Relaxed structures: P63/mmc YSF(10-10) on I4/mmm K2MgH4(001)

1 cell of YSF(10-10) on 4 of K2MgH4(001), with [1-210] along [010]; the film is strained by −1.0% and −4.6% in the plane and +2.1% along its normal. The learned potential PET-MAD placed the film on the substrate, for up to three pairs of terminations. DFT then relaxed up to 6 Å on each side of the interface, with the rest of the substrate held and the rest of the film rigid, and the same atoms of each slab alone.

The interface (24 F, 48 H, 24 K, 12 Mg, 24 S and 24 Y atoms), relaxed in r2SCAN+rVV10:
156
Lattice="3.9862 0 0 0 15.9447 0 0 0 56" pbc="T T F"
K 1.99 1.988 7.391
H 3.979 3.982 7.355
K 1.99 5.974 7.391
H 3.979 7.968 7.355
K 1.99 9.96 7.391
H 3.979 11.955 7.355
K 1.99 13.947 7.391
H 3.979 15.941 7.355
H 1.991 0.004 9.344
Mg 3.985 0 9.329
H 0.003 1.993 9.348
H 1.991 3.99 9.344
Mg 3.985 3.986 9.329
H 0.003 5.98 9.348
H 1.991 7.976 9.344
Mg 3.985 7.973 9.329
H 0.003 9.966 9.348
H 1.991 11.963 9.344
Mg 3.985 11.959 9.329
H 0.003 13.952 9.348
H 3.983 -0.001 11.332
K 1.987 1.989 11.265
H 3.983 3.985 11.332
K 1.987 5.975 11.265
H 3.983 7.971 11.332
K 1.987 9.961 11.265
H 3.983 11.957 11.332
K 1.987 13.947 11.265
H 1.993 1.993 14.035
H 1.993 5.979 14.035
H 1.993 9.965 14.035
H 1.993 13.952 14.035
K 0 0 14.085
K 0 3.986 14.085
K 0 7.972 14.085
K 0 11.959 14.085
H 1.993 0 16.033
H 0 1.993 16.033
Mg 1.993 1.993 16.033
H 1.993 3.986 16.033
H 0 5.979 16.033
Mg 1.993 5.979 16.033
H 1.993 7.972 16.033
H 0 9.965 16.033
Mg 1.993 9.965 16.033
H 1.993 11.959 16.033
H 0 13.952 16.033
Mg 1.993 13.952 16.033
K 0 0 17.983
H 1.993 1.993 18.032
K 0 3.986 17.983
H 1.993 5.979 18.032
K 0 7.972 17.983
H 1.993 9.965 18.032
K 0 11.959 17.983
H 1.993 13.952 18.032
H 0 7.964 20.66
K 1.994 9.974 20.736
H 0 12.048 20.689
H 0 3.916 20.767
K 1.993 5.968 20.77
K 1.994 14.004 20.843
H 0.001 0.041 20.872
K 1.994 1.989 20.89
H 0 6.015 22.648
H 0.001 9.954 22.584
H 1.994 11.972 22.63
H 1.993 3.999 22.73
Mg 0 7.994 22.656
H 1.993 7.988 22.661
Mg 0.001 11.935 22.664
Mg 0 4.028 22.765
H 0.001 13.998 22.83
Mg 0.001 0.009 22.882
H 0.001 1.972 22.934
H 1.994 0.013 22.994
H 0 11.811 24.545
K 1.993 6.069 24.631
K 1.993 9.971 24.64
H 0 4.19 24.679
H 0 8.007 24.656
K 1.994 13.761 24.76
K 1.994 2.161 24.902
H 0.001 15.852 25.239
F 1.994 0.292 26.886
S 0.004 13.14 27.294
S 0.002 2.698 27.6
Y 0 15.829 27.573
Y 1.996 3.853 28.872
Y 1.997 12.574 28.939
F 1.997 7.954 28.967
F 1.999 14.894 29.032
F 0.005 0.258 29.867
S 0.004 10.796 29.855
S 0.003 5.393 29.968
Y 0.004 8.104 30.13
S 1.996 2.611 31.192
Y 1.997 15.906 31.19
F 1.998 8.429 31.335
S 1.997 13.316 31.514
F 0.003 15.929 32.284
Y 0.003 4 32.357
F 0.004 7.588 32.358
Y 0.004 11.813 32.375
S 1.996 5.25 33.595
Y 1.997 7.894 33.575
S 1.998 10.538 33.593
F 1.997 15.87 33.585
S 0.006 2.565 34.74
S 0.003 13.222 34.739
F 0.004 7.894 34.754
Y 0.003 15.866 34.764
Y 1.996 3.907 35.948
Y 1.997 11.88 35.946
F 1.997 15.862 35.943
F 1.997 7.893 35.956
Y 0.004 7.894 37.135
F 0.004 15.87 37.145
S 0.003 5.25 37.155
S 0.005 10.538 37.154
S 1.999 2.565 38.3
F 1.997 7.894 38.314
S 1.996 13.222 38.299
Y 1.996 15.866 38.324
Y 0.003 3.907 39.508
F 0.004 7.893 39.517
Y 0.004 11.88 39.507
F 0.004 15.862 39.503
S 1.996 5.25 40.716
Y 1.997 7.894 40.696
S 1.998 10.538 40.714
F 1.997 15.87 40.705
S 0.006 2.565 41.861
F 0.004 7.894 41.874
S 0.003 13.222 41.859
Y 0.003 15.866 41.884
Y 1.999 3.839 43.101
Y 1.998 11.991 43.125
F 1.998 15.528 43.107
F 1.998 7.943 43.152
S 0.006 5.327 43.999
F 0.004 0.483 44.114
Y 0.002 7.932 44.227
S 0.005 10.591 44.285
Y 1.994 0.133 45.333
S 2 13.356 45.523
S 2.001 2.825 45.634
F 1.997 8.266 45.561
F 0.005 6.99 46.405
F 0.003 15.932 46.486
Y 0.005 4.594 46.601
Y 0.008 11.805 46.641
Y 2 7.883 47.752
S 2.003 10.659 47.915
S 1.998 5.246 48.197
F 0.008 8.11 48.672

The strained slab of P63/mmc YSF(10-10) alone (24 F, 24 S and 24 Y atoms), relaxed in r2SCAN+rVV10:
72
Lattice="3.9862 0 0 0 15.9447 0 0 0 35.84" pbc="T T F"
F 1.987 0.132 6.986
S 0.005 13.216 7.443
S 3.986 2.661 7.768
Y 3.978 15.851 7.907
Y 1.993 3.853 9.003
Y 1.998 12.575 9.045
F 1.996 7.949 9.183
F 2.003 14.973 9.24
S 0.004 10.801 10.016
F 0.007 0.269 10.104
S 0.001 5.388 10.134
Y 0.002 8.109 10.32
S 1.995 2.617 11.352
Y 1.995 15.91 11.435
F 1.996 8.451 11.54
S 1.996 13.309 11.65
Y 0.002 4.016 12.52
F 0.003 7.571 12.546
Y 0.003 11.812 12.536
F 0.002 15.924 12.503
S 1.995 5.252 13.784
Y 1.995 7.896 13.764
S 1.996 10.54 13.782
F 1.995 15.872 13.774
S 0.004 2.567 14.929
F 0.002 7.896 14.943
S 0.001 13.225 14.928
Y 0.002 15.868 14.953
Y 1.995 3.91 16.137
F 1.995 7.895 16.145
Y 1.996 11.882 16.135
F 1.995 15.864 16.131
S 0.002 5.252 17.344
Y 0.002 7.896 17.324
S 0.003 10.54 17.343
F 0.002 15.872 17.334
S 1.997 2.567 18.489
F 1.995 7.896 18.503
S 1.994 13.225 18.488
Y 1.995 15.868 18.513
Y 0.002 3.91 19.697
F 0.002 7.895 19.706
Y 0.003 11.882 19.695
F 0.002 15.864 19.692
S 1.995 5.252 20.904
Y 1.995 7.896 20.885
S 1.996 10.54 20.903
F 1.995 15.872 20.894
S 0.004 2.567 22.049
S 0.001 13.225 22.048
F 0.002 7.896 22.063
Y 0.002 15.868 22.073
Y 1.997 3.841 23.29
F 1.996 7.945 23.341
Y 1.997 11.994 23.314
F 1.996 15.531 23.296
S 0.004 5.329 24.188
F 0.003 0.485 24.303
Y 0.001 7.934 24.416
S 0.004 10.594 24.473
Y 1.993 0.136 25.522
S 1.998 13.358 25.712
S 1.999 2.828 25.823
F 1.996 8.269 25.75
F 0.004 6.993 26.594
F 0.002 15.935 26.674
Y 0.003 4.596 26.79
Y 0.007 11.808 26.83
Y 1.999 7.886 27.941
S 2.002 10.662 28.104
S 1.997 5.248 28.386
F 0.007 8.113 28.861
